Relaxed structures: P4/mmm FePd(100) on R-3m Ba3P2O8(01-15)

6 cells of FePd(100) on 1 of Ba3P2O8(01-15), with [010] along [2-1-10]; the film is strained by +3.2% and −4.7% in the plane and +0.8% along its normal. The learned potential PET-MAD placed the film on the substrate, for up to three pairs of terminations. DFT then relaxed up to 6 Å on each side of the interface, with the rest of the substrate held and the rest of the film rigid, and the same atoms of each slab alone.

The strained slab of P4/mmm FePd(100) alone (30 Fe and 30 Pd atoms), relaxed in r2SCAN+rVV10:
60
Lattice="5.575 0 0 -2.7875 10.644 0 0 0 25.6" pbc="T T F"
Fe 1.388 1.39 6.846
Fe 4.176 1.39 6.846
Fe 1.388 4.938 6.846
Fe 4.176 4.938 6.846
Fe -1.399 8.486 6.846
Fe 1.388 8.486 6.846
Pd -0.006 3.164 7.966
Pd 2.782 3.164 7.966
Pd -0.006 6.712 7.966
Pd 2.782 6.712 7.966
Pd -0.006 10.26 7.966
Pd 2.782 10.26 7.966
Fe 1.388 1.39 9.346
Fe 4.176 1.39 9.346
Fe 1.388 4.938 9.346
Fe 4.175 4.938 9.346
Fe -1.4 8.486 9.346
Fe 1.388 8.486 9.346
Pd -0.006 3.164 10.743
Pd 2.782 3.164 10.743
Pd -0.006 6.712 10.743
Pd 2.782 6.712 10.743
Pd -0.006 10.26 10.743
Pd 2.782 10.26 10.743
Fe 1.388 1.39 12.12
Fe 4.175 1.39 12.12
Fe 1.388 4.938 12.12
Fe 4.175 4.938 12.12
Fe -1.4 8.486 12.12
Fe 1.388 8.486 12.12
Pd -0.006 3.164 13.48
Pd 2.782 3.164 13.48
Pd -0.006 6.712 13.48
Pd 2.782 6.712 13.48
Pd -0.006 10.26 13.48
Pd 2.782 10.26 13.48
Fe 1.388 1.39 14.841
Fe 4.175 1.39 14.841
Fe 1.388 4.938 14.841
Fe 4.175 4.938 14.841
Fe -1.4 8.486 14.841
Fe 1.388 8.486 14.841
Pd -0.006 3.164 16.201
Pd 2.782 3.164 16.201
Pd -0.006 6.712 16.201
Pd 2.782 6.712 16.201
Pd -0.006 10.26 16.201
Pd 2.782 10.26 16.201
Fe 1.388 1.39 17.562
Fe 4.175 1.39 17.562
Fe 1.388 4.938 17.562
Fe 4.175 4.938 17.562
Fe -1.4 8.486 17.562
Fe 1.388 8.486 17.562
Pd -0.006 3.164 18.922
Pd 2.782 3.164 18.922
Pd -0.006 6.712 18.922
Pd 2.782 6.712 18.922
Pd -0.006 10.26 18.922
Pd 2.782 10.26 18.922

The strained slab of P4/mmm FePd(100) alone (30 Fe and 30 Pd atoms), relaxed in r2SCAN+rVV10:
60
Lattice="5.575 0 0 -2.7875 10.644 0 0 0 25.6" pbc="T T F"
Pd 1.386 1.733 6.702
Pd 4.174 1.733 6.702
Pd 1.386 5.281 6.702
Pd 4.174 5.281 6.702
Pd -1.401 8.829 6.702
Pd 1.386 8.829 6.702
Fe -0.007 3.507 8.036
Fe 2.78 3.507 8.036
Fe -0.007 7.055 8.036
Fe 2.78 7.055 8.036
Fe -0.007 10.603 8.036
Fe 2.78 10.603 8.036
Pd 1.387 1.733 9.395
Pd 4.174 1.733 9.395
Pd 1.387 5.281 9.395
Pd 4.174 5.281 9.395
Pd -1.401 8.829 9.395
Pd 1.387 8.829 9.395
Fe -0.007 3.507 10.787
Fe 2.78 3.507 10.787
Fe -0.007 7.055 10.787
Fe 2.78 7.055 10.787
Fe -0.007 10.603 10.787
Fe 2.78 10.603 10.787
Pd 1.387 1.733 12.12
Pd 4.174 1.733 12.12
Pd 1.387 5.281 12.12
Pd 4.174 5.281 12.12
Pd -1.401 8.829 12.12
Pd 1.387 8.829 12.12
Fe -0.007 3.507 13.48
Fe 2.78 3.507 13.48
Fe -0.007 7.055 13.48
Fe 2.78 7.055 13.48
Fe -0.007 10.603 13.48
Fe 2.78 10.603 13.48
Pd 1.387 1.733 14.841
Pd 4.174 1.733 14.841
Pd 1.387 5.281 14.841
Pd 4.174 5.281 14.841
Pd -1.401 8.829 14.841
Pd 1.387 8.829 14.841
Fe -0.007 3.507 16.201
Fe 2.78 3.507 16.201
Fe -0.007 7.055 16.201
Fe 2.78 7.055 16.201
Fe -0.007 10.603 16.201
Fe 2.78 10.603 16.201
Pd 1.387 1.733 17.562
Pd 4.174 1.733 17.562
Pd 1.387 5.281 17.562
Pd 4.174 5.281 17.562
Pd -1.401 8.829 17.562
Pd 1.387 8.829 17.562
Fe -0.007 3.507 18.922
Fe 2.78 3.507 18.922
Fe -0.007 7.055 18.922
Fe 2.78 7.055 18.922
Fe -0.007 10.603 18.922
Fe 2.78 10.603 18.922
